Relaxed structures from a DFT study of AlMe3 adsorbed on fluorinated α-Al2O3(0001), with 5.1 terminal F and 5.1 bridging F per nm²

They can include metastable forms and reference structures, such as a clean host or a free molecule. Learned potentials proposed many of the starting structures, and made any amorphous part.

A slab (Al57C3F28H9O70), relaxed in r2SCAN+rVV10 with the first 42 atoms held:
167
Lattice="12.5758 0 0 -6.2879 10.891 0 0 0 32" pbc="T T F"
F 8.126 1.446 5.001
F 3.639 3.002 5.001
F -0.848 4.56 5
F 7.23 6.113 5.001
F 2.74 7.672 5
F -1.755 9.225 5
F 6.331 10.783 5
Al 0.031 0.167 6.603
Al 8.114 1.724 6.604
Al 3.624 3.28 6.603
Al -0.867 4.836 6.604
Al 7.217 6.391 6.604
Al 2.726 7.947 6.604
Al -1.766 9.503 6.603
F 8.436 0.029 7.319
F 3.944 1.585 7.319
F -0.547 3.14 7.318
F 7.538 4.697 7.318
F 3.046 6.253 7.318
F -1.444 7.808 7.318
F 6.639 9.364 7.318
O 11.106 0.622 7.385
O 1.325 1.072 7.357
O 6.614 2.178 7.385
O 9.409 2.628 7.357
O 2.123 3.734 7.385
O 4.918 4.184 7.357
O -2.368 5.29 7.385
O 0.427 5.74 7.357
O 5.716 6.846 7.385
O -4.065 7.295 7.357
O 1.225 8.402 7.385
O 4.02 8.852 7.357
O -3.267 9.957 7.385
O -0.472 10.407 7.357
Al 5.508 1.033 8.221
Al 1.017 2.589 8.221
Al 9.102 4.145 8.221
Al 4.61 5.701 8.221
Al 0.118 7.257 8.221
Al -4.372 8.813 8.221
Al 3.712 10.369 8.221
Al 2.663 0.469 8.54
Al 10.746 2.025 8.543
Al 6.257 3.582 8.542
Al 1.764 5.139 8.542
Al -2.726 6.694 8.543
Al 5.356 8.249 8.544
Al 0.866 9.804 8.543
O 4.286 0.114 9.46
O 6.815 0.53 9.483
O 9.61 0.9 9.47
O -0.203 1.664 9.468
O 2.321 2.081 9.488
O 5.119 2.458 9.467
O 7.883 3.222 9.469
O 10.406 3.638 9.488
O 0.629 4.011 9.465
O 3.392 4.778 9.469
O 5.916 5.194 9.489
O 8.713 5.568 9.468
O -1.1 6.331 9.466
O 1.425 6.746 9.487
O 4.219 7.123 9.471
O 6.984 7.889 9.47
O -3.069 8.307 9.485
O -0.27 8.679 9.463
O 2.493 9.446 9.469
O 5.016 9.859 9.488
O -4.763 10.235 9.467
Al 0.013 0.007 10.293
Al 8.099 1.563 10.296
Al 3.607 3.123 10.293
Al -0.88 4.678 10.292
Al 7.203 6.234 10.296
Al 2.705 7.79 10.303
Al -1.779 9.349 10.293
Al 5.377 1.034 10.813
Al 0.886 2.585 10.817
Al 8.972 4.143 10.819
Al 4.476 5.699 10.822
Al -0.014 7.255 10.827
Al -4.501 8.808 10.821
Al 3.569 10.362 10.827
O 11.15 0.511 11.631
O 3.867 1.698 11.65
O 6.662 2.075 11.629
O -0.629 3.25 11.642
O 2.176 3.624 11.624
O -2.321 5.185 11.633
O 5.764 6.736 11.633
O -1.532 7.921 11.63
O 1.28 8.286 11.622
O -3.221 9.85 11.63
O -0.7 10.282 11.623
O 8.347 0.133 11.662
O 1.102 0.928 11.652
O 9.188 2.484 11.651
O 4.699 4.042 11.654
O 7.463 4.808 11.655
O 0.205 5.596 11.65
O 2.967 6.358 11.662
O 8.291 7.153 11.656
O 3.797 8.707 11.655
O 6.561 9.473 11.655
Al 2.735 0.565 12.57
Al 10.817 2.127 12.571
Al 6.326 3.683 12.576
Al 1.829 5.232 12.584
Al -2.639 6.805 12.584
Al 5.418 8.348 12.578
Al 0.897 9.885 12.607
Al 12.46 0.003 12.886
Al 7.966 1.556 12.886
Al 3.479 3.112 12.885
Al -1.015 4.683 12.884
Al 7.076 6.232 12.889
Al 2.553 7.779 12.902
Al -1.889 9.339 12.888
O 6.862 0.435 13.745
O 2.372 1.97 13.733
O 10.463 3.531 13.732
F 0.57 4.089 13.749
O 5.967 5.089 13.739
O -3.013 8.204 13.733
F -0.325 8.864 13.687
O 5.069 9.756 13.74
F 9.534 1.014 13.817
O -0.425 1.517 13.763
F 5.04 2.565 13.821
O 7.665 3.077 13.761
O 3.173 4.62 13.767
F 8.633 5.678 13.823
O -1.314 6.197 13.772
O 1.476 6.627 13.764
F 4.144 7.235 13.81
O 6.762 7.744 13.768
O 2.275 9.3 13.768
F -4.845 10.345 13.821
O -2.226 10.857 13.757
Al 5.354 0.868 14.508
Al 0.871 2.425 14.502
Al 8.959 3.985 14.5
Al 4.46 5.543 14.5
Al -4.515 8.653 14.501
Al 3.564 10.211 14.502
Al 0.02 6.849 14.753
F 0.133 5.406 15.861
H 0.687 8.911 15.953
F 5.333 1.071 16.129
F 0.855 2.666 16.119
F 8.968 4.222 16.117
F 4.413 5.808 16.113
F -4.482 8.871 16.121
F 3.515 10.428 16.121
C -0.047 8.158 16.263
H -1.028 8.644 16.279
H 0.22 8.069 17.331
H -2.536 6.402 17.43
Al -0.003 6.045 17.525
H 2.537 6.216 17.772
C -1.822 6.007 18.157
H -2.148 4.989 18.384
C 1.701 5.93 18.415
H 1.889 4.899 18.731
H -1.932 6.594 19.073
H 1.743 6.551 19.313

A slab (Al57C3F28H9O70), relaxed in r2SCAN+rVV10 with the first 42 atoms held:
167
Lattice="12.5758 0 0 -6.2879 10.891 0 0 0 32" pbc="T T F"
F 8.126 1.446 5.001
F 3.639 3.002 5.001
F -0.848 4.56 5
F 7.23 6.113 5.001
F 2.74 7.672 5
F -1.755 9.225 5
F 6.331 10.783 5
Al 0.031 0.167 6.603
Al 8.114 1.724 6.604
Al 3.624 3.28 6.603
Al -0.867 4.836 6.604
Al 7.217 6.391 6.604
Al 2.726 7.947 6.604
Al -1.766 9.503 6.603
F 8.436 0.029 7.319
F 3.944 1.585 7.319
F -0.547 3.14 7.318
F 7.538 4.697 7.318
F 3.046 6.253 7.318
F -1.444 7.808 7.318
F 6.639 9.364 7.318
O 11.106 0.622 7.385
O 1.325 1.072 7.357
O 6.614 2.178 7.385
O 9.409 2.628 7.357
O 2.123 3.734 7.385
O 4.918 4.184 7.357
O -2.368 5.29 7.385
O 0.427 5.74 7.357
O 5.716 6.846 7.385
O -4.065 7.295 7.357
O 1.225 8.402 7.385
O 4.02 8.852 7.357
O -3.267 9.957 7.385
O -0.472 10.407 7.357
Al 5.508 1.033 8.221
Al 1.017 2.589 8.221
Al 9.102 4.145 8.221
Al 4.61 5.701 8.221
Al 0.118 7.257 8.221
Al -4.372 8.813 8.221
Al 3.712 10.369 8.221
Al 2.663 0.47 8.542
Al 10.747 2.026 8.542
Al 6.256 3.582 8.542
Al 1.763 5.137 8.543
Al -2.727 6.693 8.542
Al 5.358 8.249 8.541
Al 0.866 9.805 8.543
O 4.289 0.11 9.467
O 6.814 0.526 9.488
O 9.611 0.9 9.468
O -0.201 1.665 9.469
O 2.321 2.082 9.488
O 5.12 2.456 9.466
O 7.884 3.22 9.466
O 10.408 3.635 9.486
O 0.627 4.011 9.469
O 3.389 4.779 9.468
O 5.913 5.196 9.484
O 8.713 5.567 9.464
O -1.099 6.334 9.467
O 1.424 6.749 9.489
O 4.22 7.125 9.468
O 6.982 7.891 9.465
O -3.067 8.306 9.485
O -0.271 8.678 9.468
O 2.493 9.445 9.469
O 5.016 9.861 9.489
O -4.763 10.236 9.467
Al 0.015 0.011 10.295
Al 8.1 1.567 10.296
Al 3.609 3.122 10.294
Al -0.887 4.678 10.295
Al 7.202 6.233 10.293
Al 2.708 7.789 10.295
Al -1.783 9.344 10.296
Al 5.378 1.03 10.822
Al 0.886 2.586 10.821
Al 8.967 4.143 10.824
Al 4.48 5.7 10.819
Al -0.019 7.254 10.824
Al -4.505 8.809 10.817
Al 3.58 10.367 10.82
O 8.357 0.142 11.649
O 11.155 0.515 11.63
O 3.866 1.698 11.646
O 6.664 2.074 11.627
O 2.171 3.626 11.632
O 4.694 4.045 11.648
O 7.446 4.806 11.631
O -2.312 5.178 11.619
O 5.762 6.74 11.631
O 8.285 7.159 11.637
O 1.27 8.294 11.632
O -3.221 9.848 11.626
O -0.694 10.261 11.645
O 1.105 0.929 11.654
O 9.188 2.49 11.657
O -0.623 3.249 11.658
O 0.208 5.597 11.653
O 2.969 6.365 11.655
O -1.53 7.912 11.659
O 3.797 8.709 11.654
O 6.561 9.475 11.653
Al 2.739 0.569 12.576
Al 10.812 2.127 12.582
Al 6.321 3.686 12.578
Al 1.832 5.237 12.577
Al -2.68 6.776 12.596
Al 5.428 8.347 12.576
Al 0.93 9.913 12.576
Al 12.461 0.004 12.889
Al 7.957 1.569 12.893
Al 3.486 3.115 12.89
Al -1.018 4.677 12.887
Al 7.086 6.223 12.886
Al 2.577 7.788 12.889
Al -1.916 9.337 12.887
O 6.856 0.422 13.728
O 2.373 1.975 13.735
O 10.467 3.54 13.75
O 5.965 5.094 13.733
F 8.657 5.678 13.71
O 1.474 6.645 13.739
O -3.022 8.2 13.739
O 5.064 9.754 13.736
F 9.538 1.01 13.79
O -0.424 1.517 13.768
F 5.045 2.577 13.796
O 7.657 3.098 13.762
F 0.553 4.124 13.813
O 3.168 4.632 13.764
O -1.317 6.188 13.766
F 4.138 7.234 13.824
O 6.762 7.74 13.763
F -0.349 8.792 13.815
O 2.269 9.302 13.765
F -4.845 10.344 13.818
O -2.219 10.856 13.751
Al 0.871 2.43 14.5
Al 4.464 5.54 14.504
Al -0.03 7.101 14.507
Al -4.523 8.649 14.511
Al 3.561 10.216 14.507
Al 5.36 0.85 14.578
Al 8.983 3.855 14.626
F 9.109 2.654 15.978
F 8.947 4.961 16.006
F 0.867 2.679 16.115
F 4.478 5.735 16.125
F -0.058 7.344 16.122
F -4.529 8.892 16.126
F 3.54 10.464 16.12
C 5.347 1.073 16.479
H 6.28 1.509 16.843
H 4.528 1.71 16.824
H 5.23 0.107 16.98
Al 9.115 3.766 17.447
H -0.903 3.908 17.378
H 6.56 3.881 17.649
C -1.675 3.929 18.151
C 7.399 3.724 18.332
H -1.554 4.866 18.703
H -1.438 3.12 18.847
H 7.218 2.78 18.855
H 7.341 4.513 19.087

A slab (Al57C3F28H9O70), relaxed in r2SCAN+rVV10 with the first 42 atoms held:
167
Lattice="12.5758 0 0 -6.2879 10.891 0 0 0 32" pbc="T T F"
F 8.126 1.446 5.001
F 3.639 3.002 5.001
F -0.848 4.56 5
F 7.23 6.113 5.001
F 2.74 7.672 5
F -1.755 9.225 5
F 6.331 10.783 5
Al 0.031 0.167 6.603
Al 8.114 1.724 6.604
Al 3.624 3.28 6.603
Al -0.867 4.836 6.604
Al 7.217 6.391 6.604
Al 2.726 7.947 6.604
Al -1.766 9.503 6.603
F 8.436 0.029 7.319
F 3.944 1.585 7.319
F -0.547 3.14 7.318
F 7.538 4.697 7.318
F 3.046 6.253 7.318
F -1.444 7.808 7.318
F 6.639 9.364 7.318
O 11.106 0.622 7.385
O 1.325 1.072 7.357
O 6.614 2.178 7.385
O 9.409 2.628 7.357
O 2.123 3.734 7.385
O 4.918 4.184 7.357
O -2.368 5.29 7.385
O 0.427 5.74 7.357
O 5.716 6.846 7.385
O -4.065 7.295 7.357
O 1.225 8.402 7.385
O 4.02 8.852 7.357
O -3.267 9.957 7.385
O -0.472 10.407 7.357
Al 5.508 1.033 8.221
Al 1.017 2.589 8.221
Al 9.102 4.145 8.221
Al 4.61 5.701 8.221
Al 0.118 7.257 8.221
Al -4.372 8.813 8.221
Al 3.712 10.369 8.221
Al 2.662 0.468 8.546
Al 10.749 2.024 8.54
Al 6.254 3.58 8.544
Al 1.767 5.138 8.539
Al -2.727 6.696 8.543
Al 5.36 8.252 8.542
Al 0.863 9.804 8.545
O 4.288 0.109 9.471
O 6.812 0.524 9.489
O 9.611 0.903 9.47
O -0.206 1.671 9.459
O 2.325 2.085 9.479
O 5.12 2.454 9.471
O 7.882 3.219 9.471
O 10.404 3.638 9.49
O 0.628 4.015 9.463
O 3.393 4.778 9.464
O 5.918 5.193 9.487
O 8.713 5.565 9.469
O -1.102 6.333 9.47
O 1.424 6.751 9.486
O 4.224 7.124 9.464
O 6.985 7.888 9.466
O -3.066 8.301 9.49
O -0.275 8.678 9.472
O 2.492 9.447 9.467
O 5.017 9.865 9.485
O -4.761 10.233 9.468
Al 0.019 0.014 10.302
Al 8.097 1.56 10.293
Al 3.606 3.118 10.294
Al -0.881 4.677 10.288
Al 7.203 6.237 10.289
Al 2.714 7.791 10.29
Al -1.789 9.347 10.312
Al 5.362 1.026 10.831
Al 0.889 2.587 10.81
Al 8.969 4.14 10.814
Al 4.479 5.699 10.817
Al -0.012 7.258 10.818
Al -4.508 8.811 10.835
Al 3.588 10.363 10.82
O 11.156 0.511 11.633
O 1.097 0.95 11.619
O 6.662 2.068 11.638
O -0.624 3.255 11.644
O 2.172 3.631 11.617
O 4.698 4.04 11.642
O -2.319 5.176 11.636
O 0.207 5.6 11.649
O 2.968 6.367 11.636
O 5.765 6.739 11.628
O 1.273 8.295 11.627
O 3.801 8.713 11.646
O 6.552 9.468 11.643
O -3.209 9.835 11.633
O 8.359 0.139 11.652
O 3.854 1.687 11.664
O 9.189 2.49 11.666
O 7.456 4.795 11.656
O 8.288 7.146 11.653
O -1.522 7.913 11.668
O -0.695 10.262 11.657
Al 2.69 0.55 12.628
Al 10.834 2.111 12.563
Al 6.305 3.678 12.576
Al 1.848 5.239 12.569
Al -2.657 6.791 12.573
Al 5.438 8.354 12.605
Al 0.925 9.901 12.573
Al 7.971 1.548 12.885
Al 3.474 3.117 12.881
Al -0.988 4.672 12.876
Al 7.047 6.229 12.875
Al 2.594 7.79 12.876
Al -1.949 9.332 12.922
Al 6.208 10.888 12.906
O 6.868 0.416 13.74
O 10.483 3.523 13.744
O 3.182 4.641 13.738
O 5.966 5.078 13.747
O 1.485 6.646 13.722
O 5.07 9.761 13.742
F -4.804 10.458 13.676
F 9.532 1.014 13.817
O -0.425 1.528 13.757
O 2.378 2.004 13.751
F 5.054 2.574 13.797
O 7.66 3.058 13.792
F 0.559 4.125 13.797
F 8.652 5.64 13.756
O -1.316 6.168 13.779
F 4.16 7.254 13.766
O 6.776 7.723 13.793
O -3.017 8.159 13.783
F -0.351 8.787 13.814
O 2.271 9.299 13.76
O -2.207 10.857 13.78
Al 8.969 3.99 14.405
Al 5.367 0.88 14.508
Al 0.869 2.423 14.516
Al -0.013 7.099 14.487
Al 3.566 10.207 14.504
Al 4.456 5.539 14.565
Al -4.465 8.308 14.801
F 8.251 6.898 15.931
F -4.613 9.451 15.978
F 5.398 1.204 16.11
F 0.801 2.751 16.116
F 8.998 4.397 16.06
F 0.023 7.353 16.101
F 3.527 10.458 16.118
C 4.261 5.934 16.429
H 3.293 6.426 16.573
H 5.028 6.609 16.814
H 4.257 5.048 17.067
Al 8.695 5.805 17.301
H 6.479 4.55 17.658
H -1.379 5.607 17.805
H -1.831 7.295 17.758
C -2.181 6.305 18.056
C 7.152 5.16 18.263
H 6.555 5.956 18.712
H 7.499 4.527 19.087
H -2.267 6.307 19.146

The free adsorbate (AlC3H9), relaxed in r2SCAN+rVV10:
13
AlC3H9
Al 0 -0.001 0
C -1.721 -0.789 0.481
H -2.361 -0.062 0.991
H -1.642 -1.666 1.126
H -2.275 -1.092 -0.414
C 0.061 1.613 -1.099
H 0.629 2.408 -0.605
H -0.923 2.016 -1.347
H 0.582 1.422 -2.043
C 1.66 -0.824 0.618
H 2.562 -0.354 0.22
H 1.729 -0.785 1.711
H 1.699 -1.887 0.36
